Relaxed surfaces of Sc7Ga2Te2 (Imm2)

Miller indices refer to the conventional cell with roughly a = 4.0 Å, b = 13.7 Å, c = 8.8 Å. A slab's termination, or an adsorbate's site, needn't be the most stable one. Unless it was free, the lattice is the bulk crystal's, which may come from another functional.

A (011) slab (4 Ga, 14 Sc and 4 Te atoms), relaxed in PBEsol with the first 8 atoms held:
22
Lattice="4.0217 0 0 2.0108 8.1269 0 0 0 28.0042" pbc="T T F"
Ga 4.022 7.033 11.957
Te 4.022 3.125 12.223
Sc 2.011 5.218 12.649
Sc 4.022 0.39 13.16
Sc 4.022 6.539 14.844
Sc 4.022 3.407 15.1
Te 2.011 1.235 15.162
Ga 2.011 5.117 15.951
Sc 2.011 3.176 7.617
Te 2.011 5.972 7.626
Sc 4.022 8.11 7.832
Ga 4.022 1.735 8.591
Sc 4.022 4.773 9.687
Sc 2.011 7.402 10.175
Sc 2.011 1.868 10.519
Sc 4.022 0.003 17.089
Sc 2.011 2.726 17.573
Sc 4.022 5.257 17.963
Ga 4.022 2.335 19.332
Sc 2.011 0.506 19.748
Te 2.011 6.564 19.783
Sc 2.011 3.79 20.363

A (010) slab (4 Ga, 14 Sc and 4 Te atoms), relaxed in PBEsol with the first 9 atoms held:
22
Lattice="4.0217 0 0 0 8.7908 0 0 0 26.7776" pbc="T T F"
Sc 2.011 7.906 10.698
Te 2.011 1.382 12.492
Sc 2.011 4.404 12.492
Te 0 6.679 12.492
Sc 2.011 7.906 14.286
Sc 0 2.156 14.483
Sc 0 5.42 15.038
Ga 2.011 3.719 15.635
Ga 0 8.115 16.184
Sc 0 3.603 7.443
Sc 2.011 6.365 7.9
Sc 2.011 1.053 8.097
Ga 0 8.114 8.809
Ga 2.011 3.66 9.333
Sc 0 5.354 9.964
Sc 0 2.082 10.435
Sc 2.011 1.047 16.75
Sc 2.011 6.524 17.341
Sc 0 3.483 17.745
Sc 0 8.779 18.964
Te 0 5.919 19.354
Te 2.011 2.062 19.471

A (112) slab (8 Ga, 28 Sc and 8 Te atoms), relaxed in PBEsol with the first 19 atoms held:
44
Lattice="8.372 0 0 1.8248 9.9553 0 0 0 25.8245" pbc="T T F"
Sc 5.109 8.513 10.867
Ga 2.921 1.324 11.041
Te 6.69 2.535 11.204
Sc 8.367 0.005 11.255
Sc 1.058 3.225 11.495
Sc 7.028 5.465 11.465
Sc 1.858 6.375 11.711
Sc 4.098 3.538 12.226
Ga 7.985 7.904 12.374
Sc 5.272 0.491 12.575
Te 3.407 8.335 13.249
Sc 2.318 1.172 13.766
Ga 1.955 3.938 13.94
Te 5.724 5.149 14.104
Sc 7.401 2.619 14.155
Sc 8.464 5.839 14.395
Sc 6.062 8.079 14.364
Sc 9.264 8.989 14.611
Sc 3.133 6.152 15.125
Te 5.253 3.212 7.381
Ga 5.566 8.501 8.19
Te 9.506 9.924 8.223
Sc 6.132 5.843 8.263
Sc 2.025 0.642 8.62
Sc 7.882 2.915 8.623
Sc 2.826 7.507 8.758
Sc 2.869 3.735 9.016
Sc 5.049 0.956 9.253
Ga 8.971 5.354 9.314
Sc 8.028 7.928 9.668
Te 4.368 5.72 10.45
Ga 5.188 0.551 15.251
Sc 4.31 3.086 15.461
Te 0.673 0.981 16.168
Sc 1.348 3.74 16.554
Sc 6.459 5.081 16.879
Ga 9.306 6.454 16.968
Te 4.846 7.679 17.216
Sc 7.564 8.488 17.204
Sc 3.37 0.769 17.252
Sc 6.465 1.685 17.379
Sc 2.142 8.708 17.858
Ga 4.298 3.268 18.125
Sc 3.202 5.648 18.321

A (141) slab (10 Ga, 35 Sc and 10 Te atoms), relaxed in PBEsol with the first 19 atoms held:
55
Lattice="9.667 0 0 1.4873 10.0113 0 0 0 26.4915" pbc="T T F"
Sc 4.553 8.107 11.55
Ga 8.609 0.731 12.444
Sc 6.313 5.341 12.45
Sc 1.456 8.174 12.642
Ga 3.775 0.356 12.846
Sc 6.226 1.958 12.773
Sc 3.129 3.052 12.766
Sc 7.521 8.72 12.883
Te 3.407 5.986 13.053
Sc 9.194 3.329 13.295
Te 9.061 6.26 13.309
Sc 1.392 0.768 14.047
Ga 6.936 3.403 14.941
Sc 4.639 8.013 14.947
Sc 7.962 0.834 15.139
Ga 2.102 3.028 15.343
Sc 4.553 4.63 15.271
Sc 1.456 5.724 15.263
Sc 4.361 1.38 15.38
Ga 3.693 5.287 7.508
Sc 1.267 6.627 7.653
Sc 4.796 2.868 7.776
Sc 7.98 7.725 7.827
Te 6.752 0.691 7.873
Ga 8.644 4.876 7.895
Sc 11.042 9.95 7.892
Te 2.679 0.854 7.958
Sc 1.371 3.507 8.081
Sc 4.289 7.958 8.476
Sc 6.181 5.466 8.966
Sc 8.042 2.629 9.852
Ga 2 7.993 9.944
Sc 4.737 0.39 10.138
Sc 3.125 5.466 10.151
Ga 6.917 7.677 10.342
Sc 9.309 9.343 10.282
Sc 9.22 6.033 10.352
Te 5.139 3.317 10.557
Sc 1.212 0.614 10.71
Te 1.051 3.55 10.881
Te 1.741 8.621 15.528
Te 7.415 8.904 15.698
Sc 7.535 5.949 15.908
Sc 9.367 3.398 16.671
Sc 1.6 0.587 17.141
Sc 6.261 3.193 17.545
Sc 2.854 3.998 17.725
Ga 5.246 5.857 17.682
Sc 9.406 8.356 17.676
Sc 2.911 7.232 17.753
Ga 10.197 5.773 17.868
Sc 5.876 8.556 17.999
Te 8.48 1.147 18.182
Te 4.043 1.426 18.483
Sc 7.726 5.877 18.913

A (010) slab (8 Ga, 28 Sc and 8 Te atoms), relaxed in PBEsol:
44
Lattice="4.0217 0 0 0 17.5816 0 0 0 28.5715" pbc="T T F"
Te 2.011 1.637 7.37
Te 0 6.556 7.401
Sc 2.011 4.454 7.895
Sc 2.011 16.928 9.08
Sc 2.011 7.839 9.197
Sc 0 2.165 9.47
Sc 0 10.781 9.639
Sc 0 14.249 9.816
Sc 0 5.405 10.111
Ga 2.011 12.529 10.549
Ga 2.011 3.716 10.722
Ga 0 16.882 10.954
Ga 0 8.081 11.153
Sc 2.011 0.945 11.746
Sc 2.011 9.797 11.724
Sc 2.011 15.285 12.157
Sc 2.011 6.565 12.344
Sc 0 12.366 12.448
Sc 0 3.436 12.575
Te 2.011 2.211 14.286
Te 0 5.758 14.286
Sc 0 8.798 14.286
Te 2.011 11.11 14.286
Te 0 14.609 14.286
Sc 0 17.554 14.286
Sc 0 3.436 15.996
Sc 0 12.366 16.124
Sc 2.011 6.565 16.227
Sc 2.011 15.285 16.415
Sc 2.011 0.945 16.826
Sc 2.011 9.797 16.847
Ga 0 8.081 17.419
Ga 0 16.882 17.618
Ga 2.011 3.716 17.849
Ga 2.011 12.529 18.022
Sc 0 5.405 18.46
Sc 0 14.249 18.755
Sc 0 10.781 18.933
Sc 0 2.165 19.102
Sc 2.011 7.839 19.374
Sc 2.011 16.928 19.491
Sc 2.011 4.454 20.677
Te 2.011 1.637 21.201
Te 0 6.556 21.171

A (001) slab (6 Ga, 21 Sc and 6 Te atoms), relaxed in PBEsol with the first 11 atoms held:
33
Lattice="4.0217 0 0 0 13.6715 0 0 0 27.7286" pbc="T T F"
Sc 2.011 2.546 11.845
Sc 2.011 11.125 11.845
Sc 0 0 12.861
Ga 0 3.143 13.546
Ga 0 10.528 13.546
Sc 2.011 5.042 13.755
Sc 2.011 8.63 13.755
Te 0 6.836 14.981
Sc 2.011 1.991 15.109
Sc 2.011 11.681 15.109
Te 0 0 15.883
Sc 0 4.97 7.51
Sc 0 8.701 7.51
Sc 2.011 6.836 8.824
Ga 2.011 3.885 9.072
Ga 2.011 9.787 9.072
Sc 0 1.98 9.346
Sc 0 11.692 9.346
Te 2.011 0 10.364
Sc 0 4.847 10.789
Sc 0 8.824 10.789
Te 2.011 6.836 11.622
Sc 0 4.262 16.251
Sc 0 9.41 16.251
Sc 2.011 6.836 17.237
Ga 2.011 3.646 17.934
Ga 2.011 10.025 17.934
Sc 0 1.713 18.261
Sc 0 11.959 18.261
Sc 0 5.054 19.251
Sc 0 8.617 19.251
Te 2.011 0 19.491
Te 2.011 6.836 20.337

A (132) slab (10 Ga, 35 Sc and 10 Te atoms), relaxed in PBEsol with the first 16 atoms held:
55
Lattice="8.372 0 0 -2.6834 11.6091 0 0 0 26.2175" pbc="T T F"
Sc 8.367 0.006 11.308
Te 7.656 2.957 11.264
Sc 4.756 8.304 12.423
Ga 3.887 3.173 12.467
Sc 3.284 0.456 12.737
Sc 6.03 4.903 12.793
Te -1.101 9.693 13.018
Sc 2.99 5.646 13.074
Sc 1.554 8.59 13.322
Sc 6.238 1.676 13.366
Ga 3.477 10.586 13.411
Sc 0.961 3.015 13.794
Te 0.25 5.967 13.751
Sc 5.722 11.314 14.91
Ga 4.853 6.183 14.954
Sc 4.25 3.466 15.224
Ga -0.692 8.722 7.538
Sc 2.85 2.387 7.796
Te 5.407 3.765 7.774
Sc 1.366 10.582 7.856
Sc -1.151 6.068 8.003
Sc -1.546 11.278 8.082
Sc 1.708 7.406 8.293
Sc -0.391 2.646 8.412
Ga 1.363 4.65 8.404
Te 4.036 11.601 8.649
Sc 4.843 8.771 9.104
Sc 3.774 5.171 9.861
Ga 2.921 0.191 10.009
Sc 5.066 1.984 10.212
Sc -0.36 9.063 10.228
Sc 2.023 2.68 10.613
Te 6.256 6.672 10.577
Sc 0.586 5.627 10.831
Ga 2.563 7.567 10.88
Sc 2.623 10.305 10.857
Sc -1.365 7.891 15.352
Te 2.567 1.084 15.515
Sc 3.988 8.648 15.584
Sc 7.198 4.606 15.767
Ga 7.137 1.941 15.909
Sc 2.523 11.562 15.888
Te 1.186 8.951 16.185
Sc 1.947 6.045 16.338
Sc 1.003 2.832 17.28
Sc 5.223 6.404 17.612
Ga 5.886 9.185 17.601
Sc -0.297 10.894 17.768
Sc 7.623 0.078 17.996
Te 3.445 4.18 18.114
Sc 6.07 3.005 18.169
Ga -0.424 5.153 18.216
Sc -0.189 7.791 18.445
Sc 2.989 9.107 18.372
Te 4.911 0.28 18.926

A (110) slab (6 Ga, 21 Sc and 6 Te atoms), relaxed in PBEsol with the first 11 atoms held:
33
Lattice="8.372 0 0 -3.7567 7.4818 0 0 0 25.9128" pbc="T T F"
Sc 2.318 1.201 11.308
Sc -2.699 5.626 11.465
Ga 5.195 2.754 11.788
Sc 0.342 5.994 12.169
Sc 7.401 0.588 12.676
Te 0.616 3.161 12.676
Sc 3.271 4.187 13.182
Ga -1.801 7.07 13.563
Sc 4.306 1.304 13.886
Sc -1.898 3.803 14.043
Te 1.967 6.432 14.605
Sc 3.446 0.706 7.739
Sc -1.932 4.953 7.67
Ga 6.012 2.014 7.948
Sc 1.442 5.535 8.313
Te 1.48 2.611 8.583
Sc 8.322 0.026 9.014
Sc 4.187 3.579 9.322
Ga -0.809 6.379 9.66
Sc 5.262 0.71 10.135
Sc -0.944 3.187 10.15
Te 2.92 5.807 10.776
Sc 1.324 1.775 15.173
Sc 4.737 6.154 15.176
Ga 4.136 3.297 15.741
Sc -0.618 6.585 16.114
Sc 6.512 1.193 16.366
Te -0.231 3.696 16.791
Sc 2.379 5.027 17.072
Ga 0.777 0.029 17.32
Sc 5.534 4.632 17.607
Sc 3.099 1.797 17.767
Te 1.222 7.297 18.443

A (051) slab (8 Ga, 28 Sc and 8 Te atoms), relaxed in PBEsol with the first 21 atoms held:
44
Lattice="4.0217 0 0 2.0108 23.0155 0 0 0 28.4884" pbc="T T F"
Sc 2.011 5.664 12.115
Te 2.011 10.575 12.672
Sc 2.011 18.522 12.866
Sc 2.011 0.222 13.226
Sc 4.022 2.819 13.206
Ga 2.011 21.436 13.161
Sc 4.022 8.403 13.347
Sc 2.011 15.241 13.305
Ga 4.022 17.076 13.941
Sc 4.022 12.279 14.021
Te 4.022 5.517 14.245
Sc 4.022 20.286 14.725
Te 2.011 2.181 15.283
Sc 2.011 10.128 15.477
Ga 2.011 13.042 15.771
Sc 4.022 14.843 15.837
Sc 2.011 17.44 15.817
Sc 2.011 6.847 15.916
Sc 4.022 0.009 15.958
Sc 4.022 3.885 16.631
Ga 4.022 8.682 16.552
Te 4.022 4.144 7.369
Sc 2.011 2.28 8.499
Sc 2.011 5.823 8.78
Te 4.022 22.453 8.993
Te 2.011 18.718 9.967
Sc 4.022 3.901 10.291
Ga 4.022 6.798 10.502
Sc 4.022 0.654 10.696
Sc 2.011 8.54 10.727
Sc 4.022 16.878 11.078
Sc 4.022 20.574 11.215
Ga 2.011 2.503 11.391
Te 4.022 14.046 11.588
Te 2.011 20.083 16.936
Sc 4.022 11.658 17.183
Sc 2.011 1.739 18.081
Ga 2.011 4.714 18.339
Sc 4.022 21.654 18.277
Sc 2.011 9.165 18.4
Sc 4.022 6.558 18.477
Ga 4.022 0.277 19.178
Sc 4.022 3.322 19.762
Sc 2.011 0.867 20.917

A (150) slab (20 Ga, 70 Sc and 20 Te atoms), relaxed in PBEsol:
110
Lattice="8.7908 0 0 0 24.3157 0 0 0 26.2059" pbc="T T F"
Te 2.86 24.256 7.328
Ga 5.128 7.036 7.847
Ga 0.652 19.129 7.898
Sc 0.066 24.273 7.934
Sc 6.7 9.396 8.225
Sc 7.711 21.246 8.186
Sc 2.212 21.555 8.156
Sc 3.387 9.118 8.316
Te 6.675 1.882 8.379
Sc 5.3 4.448 8.417
Te 2.307 14.017 8.435
Sc 0.885 16.54 8.42
Sc 3.324 18.618 8.737
Sc 7.765 6.505 8.775
Sc 5.248 23.504 8.848
Ga 0.732 8.566 9.014
Sc 0.806 11.385 9.027
Ga 5.085 20.663 9.053
Sc 2.333 6.302 9.393
Sc 6.682 18.379 9.365
Te 2.873 3.401 9.508
Te 7.231 15.423 9.452
Sc 8.764 3.369 9.991
Sc 4.344 15.678 10.008
Ga 5.009 10.384 10.072
Ga 0.532 22.522 10.071
Sc 2.241 0.56 10.237
Sc 6.72 12.608 10.347
Sc 5.242 7.679 10.509
Sc 0.834 19.831 10.53
Sc 3.341 12.469 10.59
Sc 7.73 0.364 10.703
Te 6.517 5.022 10.912
Sc 7.851 9.7 10.919
Te 2.061 17.186 10.909
Sc 3.462 21.806 10.941
Sc 5.243 2.362 11.05
Sc 0.843 14.488 11.091
Sc 2.292 9.427 11.212
Sc 6.678 21.591 11.224
Ga 5.058 23.908 11.564
Ga 0.72 11.726 11.679
Sc 4.415 18.647 11.91
Sc 0.026 6.497 11.997
Te 7.378 18.834 12.118
Te 2.998 6.674 12.151
Ga 5.056 13.679 12.325
Ga 0.684 1.515 12.397
Sc 2.222 3.843 12.436
Sc 6.649 15.984 12.405
Sc 5.28 10.961 12.706
Sc 0.919 23.091 12.702
Sc 7.774 3.512 13.003
Sc 3.384 15.683 12.978
Te 6.587 8.332 13.099
Te 2.191 20.455 13.107
Sc 3.378 0.959 13.203
Sc 7.779 13.103 13.228
Sc 5.315 5.696 13.504
Sc 0.885 17.826 13.5
Sc 6.617 0.628 13.77
Ga 5.079 2.956 13.809
Sc 2.253 12.803 13.801
Ga 0.66 15.108 13.881
Te 2.982 9.953 14.088
Te 7.394 22.113 14.055
Sc 4.421 22.289 14.209
Sc 0.02 10.14 14.296
Ga 5.115 17.061 14.527
Ga 0.663 4.879 14.642
Sc 2.282 7.196 14.982
Sc 6.687 19.36 14.994
Sc 5.238 14.299 15.114
Sc 0.847 2.109 15.156
Sc 7.858 6.98 15.264
Te 6.456 11.601 15.297
Sc 3.456 19.087 15.286
Te 2.122 23.765 15.294
Sc 3.334 4.108 15.503
Sc 7.737 16.318 15.615
Sc 5.23 8.956 15.675
Sc 0.847 21.108 15.697
Sc 2.325 16.179 15.858
Sc 6.636 3.911 15.969
Ga 4.927 6.265 16.134
Ga 0.614 18.402 16.134
Sc 4.369 1.102 16.214
Sc 8.739 13.109 16.198
Te 7.268 1.07 16.698
Sc 2.286 10.408 16.841
Te 2.836 13.364 16.754
Sc 6.728 22.485 16.813
Ga 0.69 8.124 17.153
Sc 5.201 17.402 17.179
Ga 5.127 20.221 17.191
Sc 0.853 5.283 17.358
Sc 3.37 22.281 17.431
Sc 7.719 10.169 17.469
Sc 0.904 0.023 17.789
Te 2.279 2.589 17.827
Sc 5.281 12.247 17.786
Te 6.702 14.77 17.771
Sc 7.782 19.669 17.89
Sc 6.607 7.231 18.05
Sc 3.316 7.541 18.02
Sc 2.305 19.391 17.98
Sc 4.461 4.513 18.272
Ga 5.047 9.657 18.307
Ga 0.733 21.751 18.359
Te 7.256 4.531 18.878

A (031) slab (6 Ga, 21 Sc and 6 Te atoms), relaxed in PBEsol with the first 12 atoms held:
33
Lattice="4.0217 0 0 2.0108 14.8527 0 0 0 28.4473" pbc="T T F"
Sc 4.022 10.095 12.357
Sc 2.011 7.542 12.833
Te 4.022 12.933 12.906
Ga 4.022 5.757 13.085
Sc 4.022 2.837 13.308
Sc 2.011 14.537 14.317
Te 2.011 9.832 14.513
Ga 2.011 1.602 14.62
Sc 2.011 4.9 14.828
Sc 4.022 11.746 15.542
Sc 4.022 7.813 15.56
Sc 4.022 2.291 16.402
Sc 2.011 12.484 7.591
Sc 4.022 0.472 8.948
Ga 4.022 13.604 9.086
Sc 4.022 10.675 9.215
Te 4.022 2.876 10.384
Sc 4.022 7.486 10.518
Ga 2.011 9.421 10.577
Sc 2.011 12.697 10.775
Sc 2.011 4.735 11.473
Sc 2.011 0.824 11.574
Sc 4.022 14.587 16.818
Te 4.022 5.148 17.04
Ga 2.011 12.819 17.075
Sc 2.011 9.897 17.334
Sc 2.011 6.912 18.139
Te 2.011 1.937 18.7
Ga 4.022 8.741 18.747
Sc 4.022 11.957 18.874
Sc 2.011 14.74 19.24
Sc 2.011 9.701 20.313
Te 2.011 12.458 20.999

A (103) slab (10 Ga, 35 Sc and 10 Te atoms), relaxed in PBEsol with the first 20 atoms held:
55
Lattice="10.1212 0 0 0.8876 10.0822 0 0 0 25.6609" pbc="T T F"
Sc 9.155 2.568 10.836
Sc 3.361 8.895 10.836
Ga 4.814 0.146 11.027
Ga 0.568 4.782 11.027
Sc 5.913 2.716 11.106
Sc 3.224 5.652 11.106
Te 8.818 8.076 12.187
Sc 8.299 5.168 12.38
Sc 5.876 7.814 12.38
Sc 11.005 10.079 12.841
Te 3.706 3.394 12.916
Sc 6.758 0.373 13.205
Sc 0.964 6.699 13.205
Ga 8.292 2.587 13.395
Ga 3.304 8.033 13.395
Sc 3.516 0.52 13.474
Sc 0.827 3.456 13.474
Te 6.421 5.881 14.555
Sc 5.902 2.973 14.748
Sc 3.479 5.618 14.748
Te 2.52 2.308 7.344
Sc 9.654 2.209 7.777
Sc 3.047 9.423 7.777
Te 8.463 7.75 8.036
Sc 4.832 0.969 8.465
Sc 4.613 4.224 8.51
Sc 1.389 4.728 8.465
Ga 7.103 2.52 8.61
Ga 3.133 6.855 8.61
Sc 8.377 4.956 8.946
Sc 5.671 7.91 8.946
Te 0.225 0.206 9.736
Sc 10.7 7.381 9.911
Sc 8.291 10.012 9.911
Sc 2.452 2.245 10.415
Te 6.11 5.596 10.6
Sc 8.596 7.872 15.212
Te 1.35 1.236 15.356
Sc 8.742 4.525 15.454
Sc 5.275 8.312 15.454
Ga 5.924 0.397 15.762
Ga 0.915 5.867 15.762
Sc 8.586 1.198 15.88
Sc 1.947 8.448 15.88
Sc 3.595 0.644 17.145
Sc 0.957 3.525 17.145
Te 4.009 3.671 17.213
Sc 6.241 5.715 17.375
Te 9.878 9.047 17.82
Ga 8.341 3.641 17.904
Ga 4.358 7.99 17.904
Sc 6.259 2.073 18.014
Sc 2.614 6.053 18.014
Sc 9.432 6.17 17.978
Sc 6.974 8.855 17.978
